Relaxed surfaces of Ta2Co6B (Fm-3m)

Miller indices refer to the conventional cell with roughly a = 7.3 Å. A slab's termination, or an adsorbate's site, needn't be the most stable one. Unless it was free, the lattice is the bulk crystal's, which may come from another functional.

A (111) slab (3 B, 18 Co and 6 Ta atoms, net moment 7.2 μB), relaxed in r2SCAN:
27
Lattice="5.1975 0 0 -2.5987 4.5011 0 0 0 25.591" pbc="T T F"
Co 2.599 0.086 7.449
Co 1.374 2.208 7.449
Co 3.824 2.208 7.449
Ta 0 0 7.559
B 0 3.001 8.487
Ta 2.599 1.5 9.523
Co 0 1.447 9.656
Co -1.346 3.778 9.656
Co 1.346 3.778 9.656
Co 1.251 0.722 11.692
Co 3.947 0.722 11.692
Co 2.599 3.057 11.692
Ta 0 3.001 11.755
B 2.599 1.5 12.795
Ta 0 0 13.836
Co -1.251 2.279 13.899
Co 1.251 2.279 13.899
Co 0 4.445 13.899
Co 0 1.554 15.935
Co -1.253 3.724 15.935
Co 1.253 3.724 15.935
Ta 2.599 1.5 16.068
B 0 0 17.104
Ta 0 3.001 18.032
Co 1.374 0.793 18.142
Co 3.824 0.793 18.142
Co 2.599 2.915 18.142

A (100) slab (3 B, 18 Co and 6 Ta atoms, net moment 9.3 μB), relaxed in r2SCAN with the first 9 atoms held:
27
Lattice="5.1975 0 0 0 5.1975 0 0 0 24.1587" pbc="T T F"
Co 2.599 2.599 11.125
Ta 2.599 0 11.196
Ta 0 2.599 11.196
Co 0 0 11.267
Co 1.249 1.249 13.033
Co 3.948 1.249 13.033
B 2.599 2.599 13.033
Co 1.249 3.948 13.033
Co 3.948 3.948 13.033
Co 0 0 7.527
Ta 2.599 0 7.477
Ta 0 2.599 7.477
Co 2.599 2.599 7.644
Co 1.352 1.352 9.322
Co 3.846 1.352 9.322
Co 1.352 3.846 9.322
Co 3.846 3.846 9.322
B 0 0 9.384
Co 0 0 14.842
Ta 2.599 0 14.922
Ta 0 2.599 14.922
Co 2.599 2.599 14.922
Co 1.373 1.373 16.709
Co 3.824 1.373 16.709
Co 1.373 3.824 16.709
Co 3.824 3.824 16.709
B 0 0 16.939

A (311) slab (5 B, 30 Co and 10 Ta atoms, net moment 14.6 μB), relaxed in r2SCAN:
45
Lattice="5.1975 0 0 -2.5987 8.619 0 0 0 24.9156" pbc="T T F"
Co 1.367 3.495 7.552
Co 3.83 3.495 7.552
Co 2.599 7.652 7.641
B 0 4.908 7.662
Ta 0 7.82 7.657
Ta 0 1.514 8.452
Co 2.599 1.573 8.54
Co -1.329 5.897 8.633
Co 1.329 5.897 8.633
Co 0 3.89 9.644
Ta 2.599 3.924 9.672
Co -1.352 8.209 9.674
Co 1.352 8.209 9.674
B 2.599 0.802 10.29
Co 2.599 6.322 10.747
Co 1.219 2.008 10.781
Co 3.978 2.008 10.781
Ta 0 6.253 10.762
Co -1.241 4.271 11.87
Co 1.241 4.271 11.87
Ta 0 0.018 11.965
Co 0 8.573 11.99
B 2.599 5.485 12.458
Co 0 2.397 12.926
Ta 2.599 2.333 12.951
Co -1.241 6.699 13.046
Co 1.241 6.699 13.046
Co 1.38 0.343 14.134
Co 3.818 0.343 14.134
Co 2.599 4.648 14.168
Ta 0 4.717 14.153
B 0 1.549 14.626
Co 1.352 2.761 15.241
Co 3.845 2.761 15.241
Ta 2.599 7.046 15.243
Co 0 7.08 15.272
Co -1.329 5.073 16.282
Co 1.329 5.073 16.282
Co 0 0.778 16.376
Ta 2.599 0.836 16.464
Ta 0 3.149 17.259
Co 2.599 3.318 17.275
B 0 6.061 17.253
Co -1.367 7.475 17.364
Co 1.367 7.475 17.364

A (211) slab (7 B, 42 Co and 14 Ta atoms, net moment 21 μB), relaxed in r2SCAN:
63
Lattice="5.1975 0 0 0 12.7311 0 0 0 25.4604" pbc="T T F"
Co 1.35 3.164 7.557
Co 3.848 3.164 7.557
B 0 4.542 7.931
Co 2.599 1.154 8.152
Ta 0 1.106 8.275
Co 2.599 7.225 8.363
Ta 0 7.36 8.409
Co 1.219 11.574 8.963
Co 3.979 11.574 8.963
Co 1.33 5.325 9.058
Co 3.867 5.325 9.058
Ta 2.599 9.512 9.601
B 2.599 12.699 9.625
Co 0 3.166 9.711
Ta 2.599 3.17 9.694
Co 0 9.53 9.665
Co 1.25 1.086 10.492
Co 3.948 1.086 10.492
Co 1.351 7.421 10.469
Co 3.846 7.421 10.469
Ta 0 5.308 11.214
Co 2.599 5.366 11.201
Ta 0 11.66 11.181
B 0 8.514 11.276
Co 2.599 11.63 11.265
Co 1.244 3.143 11.939
Co 3.954 3.143 11.939
Co 1.377 9.597 12
Co 3.82 9.597 12
Co 0 1.098 12.649
Ta 2.599 1.059 12.684
B 2.599 4.244 12.73
Co 0 7.39 12.811
Ta 2.599 7.429 12.776
Co 1.244 5.344 13.521
Co 3.954 5.344 13.521
Co 1.377 11.622 13.46
Co 3.82 11.622 13.46
Ta 0 3.179 14.246
Co 2.599 9.588 14.196
B 0 12.704 14.185
Co 2.599 3.121 14.259
Ta 0 9.558 14.28
Co 1.351 1.067 14.991
Co 3.846 1.067 14.991
Co 1.25 7.402 14.968
Co 3.948 7.402 14.968
Co 0 5.321 15.749
Ta 2.599 5.317 15.766
B 2.599 8.52 15.836
Co 0 11.688 15.795
Ta 2.599 11.707 15.86
Co 1.33 3.162 16.403
Co 3.867 3.162 16.403
Co 1.219 9.644 16.498
Co 3.979 9.644 16.498
Ta 0 1.127 17.051
Co 2.599 1.263 17.098
Ta 0 7.382 17.185
Co 2.599 7.333 17.309
B 0 3.945 17.53
Co 1.35 5.323 17.903
Co 3.848 5.323 17.903
